Relaxed point defects in YPd2Ge (Pnma)

Each is one defect in a periodic cell, named by the atoms that it adds and removes. Nearby atoms may have rearranged, and its site needn't be the most stable one. Unless it was free, the lattice is the bulk crystal's, which may come from another functional.

One interstitial H atom (Ge4HPd8Y4), relaxed in r2SCAN with the lattice free:
17
Lattice="0.0021 -0.03 -5.5441 0.0504 -7.1167 -5.5824 -7.4839 0.0203 -5.5408" pbc="T T T"
Pd -6.043 -6.787 -13.378
Ge -4.499 -5.446 -11.938
Pd -2.306 -6.866 -11.59
H -6.425 -3.574 -11.597
Pd -5.042 -3.247 -10.548
Y -7.142 -5.404 -10.296
Y -3.395 -5.368 -9.154
Ge -6.542 -1.771 -9.1
Pd -1.236 -3.297 -8.817
Pd -6.075 -3.962 -7.826
Ge -0.828 -5.469 -7.536
Y -3.944 -1.854 -7.52
Y -0.236 -1.786 -6.34
Pd -2.34 -4.022 -6.093
Pd -5.011 -0.407 -5.026
Ge -2.809 -1.935 -4.73
Pd -1.347 -0.466 -3.28
